Relaxed structures: P2/c GdTaO4(001) on F-43m GaP(110)

3 cells of GdTaO4(001) on 4 of GaP(110), with [010] along [001]; the film is strained by −0.3% and −0.5% in the plane and +0.4% along its normal. The learned potential PET-MAD placed the film on the substrate, for up to three pairs of terminations. DFT then relaxed up to 6 Å on each side of the interface, with the rest of the substrate held and the rest of the film rigid, and the same atoms of each slab alone.

The interface (40 Ga, 21 Gd, 84 O, 40 P and 21 Ta atoms), relaxed in r2SCAN+rVV10:
206
Lattice="0 5.4344 0 -15.3709 0 0 0 0 50.4" pbc="T T F"
P -11.534 1.202 6.583
P -7.692 1.202 6.583
P -3.849 1.202 6.583
P -0.006 1.202 6.583
Ga -13.455 2.338 7.183
Ga -9.613 2.338 7.183
Ga -5.77 2.338 7.183
Ga -1.927 2.338 7.183
Ga -11.529 0.001 8.633
Ga -7.686 0.001 8.633
Ga -3.843 0.001 8.633
Ga -0.001 0.001 8.633
P -13.452 4.078 8.719
P -9.609 4.078 8.719
P -5.766 4.078 8.719
P -1.924 4.078 8.719
P -11.529 1.336 10.61
P -7.686 1.336 10.61
P -3.843 1.336 10.61
P -0.001 1.336 10.61
Ga -13.448 2.704 10.647
Ga -9.606 2.704 10.647
Ga -5.763 2.704 10.647
Ga -1.92 2.704 10.647
Ga -11.528 0 12.546
Ga -7.685 0 12.546
Ga -3.843 0 12.546
Ga 0 0 12.546
P -13.45 4.076 12.546
P -9.607 4.076 12.546
P -5.764 4.076 12.546
P -1.921 4.076 12.546
P -11.528 1.359 14.467
P -7.685 1.359 14.467
P -3.843 1.359 14.467
P 0 1.359 14.467
Ga -13.45 2.717 14.467
Ga -9.607 2.717 14.467
Ga -5.764 2.717 14.467
Ga -1.921 2.717 14.467
Ga -11.528 0 16.389
Ga -7.685 0 16.389
Ga -3.843 0 16.389
Ga 0 0 16.389
P -13.45 4.076 16.389
P -9.607 4.076 16.389
P -5.764 4.076 16.389
P -1.921 4.076 16.389
P -11.528 1.359 18.31
P -7.685 1.359 18.31
P -3.843 1.359 18.31
P 0 1.359 18.31
Ga -13.45 2.717 18.31
Ga -9.607 2.717 18.31
Ga -5.764 2.717 18.31
Ga -1.921 2.717 18.31
Ga -3.834 0.025 20.249
P -13.442 4.063 20.228
P -9.615 4.05 20.246
P -5.756 4.096 20.221
Ga -11.516 5.425 20.233
Ga -7.696 5.401 20.167
Ga -0.016 5.422 20.246
P -1.933 4.062 20.251
P -7.683 1.416 22.021
Ga -13.423 2.611 22.088
P -11.488 1.288 22.206
P -3.877 1.439 22.163
P -0.017 1.354 22.177
Ga -9.612 2.707 22.2
Ga -1.923 2.746 22.23
Ga -5.79 2.767 22.159
Ga -7.666 5.185 23.545
Ga -15.306 5.21 23.914
Ga -3.95 5.315 23.877
P -13.459 3.835 24.011
Ga -11.504 5.133 23.969
P -1.991 4.132 24.102
P -9.47 3.958 24.22
P -5.836 3.991 24.171
O -14.933 0.148 25.846
O -11.545 0.276 25.8
O -4.121 0.197 25.857
O -6.635 1.768 26.083
O -1.577 2.082 26.164
O -11.492 2.914 26.173
Gd -7.896 3.538 26.82
Gd -13.146 4.19 26.824
Gd -2.818 3.821 26.882
Ta -5.347 0.933 27.049
Ta -10.992 1.483 27.135
Ta -0.372 1.192 27.15
O -9.177 1.813 27.48
O -14.296 2.3 27.683
O -4.21 2.253 27.765
O -6.699 5.247 28.029
O -1.641 5.428 28.135
O -11.853 0.125 28.355
O -9.361 4.674 28.374
O -4.307 4.969 28.447
O -14.59 5.081 28.475
O -6.754 2.704 28.719
O -11.765 2.754 28.693
O -1.542 2.785 28.707
Gd -8.203 1.049 29.512
Ta -5.646 4.029 29.533
Gd -3.093 1.17 29.604
Ta -10.685 4.086 29.58
Ta -0.496 4.125 29.567
Gd -13.35 1.208 29.655
O -9.579 2.794 30.366
O -14.73 2.905 30.395
O -4.472 2.859 30.392
O -6.969 4.774 30.77
O -1.847 4.801 30.812
O -12.062 4.773 30.889
O -14.851 0.022 31.025
O -4.614 0.007 31.003
O -9.707 5.431 30.979
O -12.251 1.955 31.469
O -7.127 1.955 31.469
O -2.004 1.955 31.469
Ta -11.061 0.739 32.244
Ta -5.937 0.739 32.244
Ta -0.814 0.739 32.244
Gd -13.622 3.687 32.247
Gd -8.498 3.687 32.247
Gd -3.374 3.687 32.247
O -14.99 1.952 33.019
O -9.866 1.952 33.019
O -4.742 1.952 33.019
O -12.399 0.022 33.521
O -7.276 0.022 33.521
O -2.152 0.022 33.521
O -15.152 4.795 33.626
O -10.028 4.795 33.626
O -4.904 4.795 33.626
O -12.56 2.863 34.126
O -7.437 2.863 34.126
O -2.313 2.863 34.126
Gd -13.93 1.13 34.901
Gd -8.806 1.13 34.901
Gd -3.683 1.13 34.901
Ta -11.367 4.078 34.901
Ta -6.243 4.078 34.901
Ta -1.119 4.078 34.901
O -15.297 2.863 35.675
O -10.174 2.863 35.675
O -5.05 2.863 35.675
O -12.706 4.793 36.178
O -7.583 4.793 36.178
O -2.459 4.793 36.178
O -10.335 0.023 36.282
O -5.211 0.023 36.282
O -0.087 0.023 36.282
O -12.868 1.955 36.78
O -7.744 1.955 36.78
O -2.62 1.955 36.78
Ta -11.678 0.739 37.555
Ta -6.554 0.739 37.555
Ta -1.431 0.739 37.555
Gd -14.239 3.687 37.558
Gd -9.115 3.687 37.558
Gd -3.991 3.687 37.558
O -10.483 1.952 38.33
O -5.359 1.952 38.33
O -0.236 1.952 38.33
O -13.017 5.406 38.763
O -7.893 5.406 38.763
O -2.77 5.406 38.763
O -10.64 4.804 38.974
O -5.516 4.804 38.974
O -0.393 4.804 38.974
O -13.132 2.791 39.386
O -8.008 2.791 39.386
O -2.885 2.791 39.386
Gd -14.534 1.114 40.196
Gd -9.41 1.114 40.196
Gd -4.287 1.114 40.196
Ta -11.99 4.02 40.187
Ta -6.866 4.02 40.187
Ta -1.743 4.02 40.187
O -10.804 2.806 41.013
O -5.681 2.806 41.013
O -0.557 2.806 41.013
O -13.332 4.849 41.28
O -8.209 4.849 41.28
O -3.085 4.849 41.28
O -10.867 5.365 41.75
O -5.743 5.365 41.75
O -0.62 5.365 41.75
O -13.505 2.031 42.084
O -8.382 2.031 42.084
O -3.258 2.031 42.084
Ta -12.19 0.891 42.838
Ta -7.067 0.891 42.838
Ta -1.943 0.891 42.838
Gd -14.721 3.695 42.793
Gd -9.597 3.695 42.793
Gd -4.474 3.695 42.793
O -11.087 2.084 43.707
O -5.963 2.084 43.707
O -0.84 2.084 43.707
O -13.1 5.12 43.887
O -7.976 5.12 43.887
O -2.853 5.12 43.887

The strained slab of P2/c GdTaO4(001) alone (21 Gd, 84 O and 21 Ta atoms), relaxed in r2SCAN+rVV10:
126
Lattice="0 5.4344 0 -15.3709 0 0 0 0 32" pbc="T T F"
O -14.79 5.082 6.972
O -9.667 5.082 6.972
O -4.543 5.082 6.972
O -11.645 2.014 7.152
O -6.521 2.014 7.152
O -1.398 2.014 7.152
Ta -10.531 0.852 8.045
Ta -5.408 0.852 8.045
Ta -0.284 0.852 8.045
Gd -13.11 3.669 8.02
Gd -7.986 3.669 8.02
Gd -2.863 3.669 8.02
O -14.334 2.006 8.766
O -9.21 2.006 8.766
O -4.087 2.006 8.766
O -11.86 5.336 9.14
O -6.737 5.337 9.14
O -1.613 5.337 9.14
O -14.528 4.829 9.578
O -9.404 4.829 9.578
O -4.28 4.829 9.578
O -11.894 2.778 9.84
O -6.771 2.778 9.84
O -1.647 2.778 9.84
Gd -13.309 1.085 10.68
Gd -8.185 1.085 10.68
Gd -3.062 1.085 10.68
Ta -10.738 4.005 10.687
Ta -5.614 4.005 10.687
Ta -0.49 4.005 10.687
O -14.727 2.772 11.488
O -9.603 2.772 11.488
O -4.48 2.772 11.488
O -12.085 4.774 11.909
O -6.962 4.774 11.909
O -1.838 4.774 11.909
O -14.84 5.388 12.119
O -9.716 5.388 12.119
O -4.592 5.388 12.119
O -12.239 1.923 12.567
O -7.115 1.923 12.567
O -1.992 1.923 12.567
Ta -11.049 0.708 13.342
Ta -5.925 0.708 13.342
Ta -0.802 0.708 13.342
Gd -13.61 3.655 13.345
Gd -8.486 3.655 13.345
Gd -3.362 3.655 13.345
O -14.978 1.921 14.117
O -9.854 1.921 14.117
O -4.73 1.921 14.117
O -12.387 5.425 14.62
O -7.264 5.425 14.62
O -2.14 5.425 14.62
O -15.139 4.764 14.724
O -10.016 4.764 14.724
O -4.892 4.764 14.724
O -12.548 2.832 15.224
O -7.425 2.832 15.224
O -2.301 2.832 15.224
Gd -13.918 1.099 15.999
Gd -8.794 1.099 15.999
Gd -3.671 1.099 15.999
Ta -11.355 4.046 15.999
Ta -6.231 4.046 15.999
Ta -1.108 4.046 15.999
O -15.285 2.832 16.773
O -10.162 2.832 16.773
O -5.038 2.832 16.773
O -12.694 4.762 17.277
O -7.571 4.762 17.277
O -2.447 4.762 17.277
O -10.322 5.425 17.38
O -5.199 5.425 17.38
O -0.075 5.425 17.38
O -12.856 1.923 17.878
O -7.732 1.923 17.878
O -2.608 1.923 17.878
Ta -11.666 0.708 18.653
Ta -6.542 0.708 18.653
Ta -1.419 0.708 18.653
Gd -14.227 3.655 18.656
Gd -9.103 3.655 18.656
Gd -3.979 3.655 18.656
O -10.471 1.921 19.428
O -5.347 1.921 19.428
O -0.224 1.921 19.428
O -13.005 5.375 19.861
O -7.881 5.375 19.861
O -2.758 5.375 19.861
O -10.628 4.773 20.073
O -5.504 4.773 20.073
O -0.381 4.773 20.073
O -13.12 2.759 20.484
O -7.996 2.759 20.484
O -2.873 2.759 20.484
Gd -14.522 1.083 21.294
Gd -9.398 1.083 21.294
Gd -4.274 1.083 21.294
Ta -11.978 3.988 21.286
Ta -6.854 3.988 21.286
Ta -1.731 3.988 21.286
O -10.792 2.775 22.111
O -5.669 2.775 22.111
O -0.545 2.775 22.111
O -13.32 4.817 22.378
O -8.197 4.817 22.378
O -3.073 4.817 22.378
O -10.855 5.333 22.848
O -5.731 5.333 22.848
O -0.608 5.333 22.848
O -13.493 1.999 23.182
O -8.37 1.999 23.182
O -3.246 1.999 23.182
Ta -12.178 0.86 23.936
Ta -7.054 0.86 23.936
Ta -1.931 0.86 23.936
Gd -14.709 3.663 23.892
Gd -9.585 3.663 23.892
Gd -4.462 3.663 23.892
O -11.075 2.053 24.805
O -5.951 2.053 24.805
O -0.828 2.053 24.805
O -13.088 5.088 24.985
O -7.964 5.088 24.985
O -2.841 5.088 24.985
